Relaxed point defects in ScHf2N2 (Immm)

Each is one defect in a periodic cell, named by the atoms that it adds and removes. Nearby atoms may have rearranged, and its site needn't be the most stable one. Unless it was free, the lattice is the bulk crystal's, which may come from another functional.

Pr in place of one Sc atom (Hf20N20PrSc9), relaxed in r2SCAN:
50
Lattice="-3.2463 8.8859 0 -4.8695 -6.6644 -4.8682 -8.1159 -2.2215 4.8682" pbc="T T T"
N -6.5 -2.223 -3.235
Hf -6.505 -4.446 -3.097
Hf -9.741 0.004 -3.092
Hf -6.489 0.004 -3.093
N -9.836 2.224 -3.1
N -6.395 2.225 -3.097
Hf -6.485 4.438 -3.095
Hf -8.162 -6.66 -1.704
Hf -11.357 -2.229 -1.749
Hf -8.121 -2.223 -1.735
Hf -4.875 -2.228 -1.749
Hf -8.115 2.227 -1.683
Hf -4.824 2.228 -1.701
N -11.373 -4.447 -1.631
N -8.129 -4.443 -1.619
N -11.369 0.002 -1.613
N -8.114 -0.001 -1.603
N -4.861 0 -1.619
N -8.115 4.448 -1.604
N -4.853 4.449 -1.613
Sc -12.998 -4.475 -0.006
Sc -9.76 -4.464 -0.012
Sc -6.493 -4.443 0
Sc -12.972 0.007 0.001
Sc -9.745 0.003 0.001
Sc -6.487 -0.003 -0.001
Sc -3.26 -0.007 -0.001
Pr 0 0 0
Sc -6.472 4.464 0.012
Sc -3.233 4.475 0.006
N -11.379 -4.449 1.613
N -8.117 -4.448 1.604
N -11.37 0 1.619
N -8.117 0.001 1.603
N -4.862 -0.002 1.613
N -8.103 4.443 1.619
N -4.859 4.447 1.631
Hf -11.408 -2.228 1.701
Hf -8.116 -2.227 1.683
Hf -11.356 2.228 1.749
Hf -8.111 2.223 1.735
Hf -4.875 2.229 1.749
Hf -8.07 6.66 1.704
Hf -9.746 -4.438 3.095
N -9.837 -2.225 3.097
N -6.395 -2.224 3.1
Hf -9.743 -0.004 3.093
Hf -6.491 -0.004 3.092
Hf -9.727 4.446 3.097
N -9.732 2.223 3.235

Pr in place of one Hf atom (Hf19N20PrSc10), relaxed in r2SCAN:
50
Lattice="-3.2463 8.8859 0 -4.8695 -6.6644 -4.8682 -8.1159 -2.2215 4.8682" pbc="T T T"
Sc -8.115 2.2 -4.82
N -6.595 -6.669 -3.292
N -6.5 -2.221 -3.261
N -6.39 2.231 -3.291
Hf -6.484 -4.448 -3.136
Hf -9.732 -0.003 -3.123
Hf -6.509 0.006 -3.126
Hf -6.491 4.455 -3.133
Hf -8.127 -6.668 -1.776
Hf -8.132 -2.285 -1.781
Hf -11.368 -2.227 -1.758
Hf -4.865 -2.162 -1.78
Hf -4.857 2.237 -1.779
N -8.122 -4.481 -1.655
N -4.862 4.459 -1.657
N -11.352 -4.452 -1.62
N -4.865 -4.267 -1.633
N -8.117 -0.179 -1.607
N -11.355 -0.008 -1.628
N -4.877 0.041 -1.636
Pr -8.115 2.222 -1.452
Sc -12.987 -4.417 0.005
Sc -9.735 -4.416 -0.015
Sc -6.515 -4.341 0.015
Sc -9.753 -0.105 0.015
Sc -6.481 -0.104 0.017
Sc -12.963 -0.016 -0.027
Sc -3.266 -0.027 -0.034
Sc -6.469 4.546 0.008
Sc -3.25 4.461 -0.019
N -11.356 -4.434 1.603
N -8.109 -4.439 1.615
N -11.354 0.007 1.624
N -4.878 -0.007 1.625
N -8.121 4.446 1.622
N -4.872 4.437 1.597
Hf -11.347 -2.221 1.739
N -8.116 -0.016 1.651
Hf -11.327 2.233 1.705
Hf -4.913 2.216 1.694
Hf -8.115 -2.227 1.766
Hf -8.117 2.217 1.822
Hf -8.122 6.658 1.755
Hf -9.728 -4.434 3.106
Hf -9.738 -0.008 3.14
Hf -6.495 -0.009 3.142
Hf -9.736 4.45 3.13
N -9.753 2.221 3.249
N -9.737 -2.22 3.262
N -9.739 6.664 3.268

Pr in place of one N atom (Hf20N19PrSc10), relaxed in r2SCAN:
50
Lattice="-3.2463 8.8859 0 -4.8695 -6.6644 -4.8682 -8.1159 -2.2215 4.8682" pbc="T T T"
N -6.547 -6.653 -3.218
N -6.497 -2.321 -3.151
Hf -9.659 0.022 -3.14
Hf -6.483 4.466 -3.085
Hf -6.498 -4.434 -3.034
Hf -6.489 -0.266 -2.734
Hf -8.1 -6.615 -1.767
Hf -11.36 -2.202 -1.703
N -11.27 0.021 -1.673
Hf -8.092 2.231 -1.697
Hf -4.874 2.251 -1.679
N -8.14 -4.451 -1.56
N -11.382 -4.439 -1.586
Hf -8.164 -2.269 -1.629
Hf -4.822 -2.274 -1.629
N -8.11 4.43 -1.566
N -4.842 4.469 -1.571
N -8.18 -0.003 -1.506
N -4.804 0.012 -1.501
Sc -9.785 -4.473 0.021
Sc -13.007 -4.449 0.047
Sc -9.694 0.054 0.029
Sc -3.293 0.057 0.034
Sc -12.562 0.385 -0.019
Sc -0.423 0.383 -0.023
Sc -9.729 4.373 -0.004
Sc -6.45 4.401 0.013
Sc -6.491 0.048 0.085
Sc -3.231 4.443 0.052
Pr -14.607 -0.915 0.27
N -8.175 -4.41 1.617
N -8.117 0.026 1.64
N -4.877 0.029 1.639
N -8.054 4.473 1.614
N -11.379 -4.44 1.672
Hf -11.446 -2.196 1.734
Hf -8.186 -2.195 1.721
N -11.305 0.027 1.654
N -4.854 4.46 1.676
Hf -8.05 6.688 1.719
Hf -8.09 2.234 1.755
Hf -11.372 2.253 1.792
Hf -4.886 2.251 1.784
N -6.495 -2.166 2.93
Hf -9.732 4.354 2.928
Hf -9.764 0.061 3.103
Hf -9.751 -4.423 3.165
N -9.833 -2.194 3.197
Hf -6.497 0.008 3.162
N -9.722 2.213 3.289
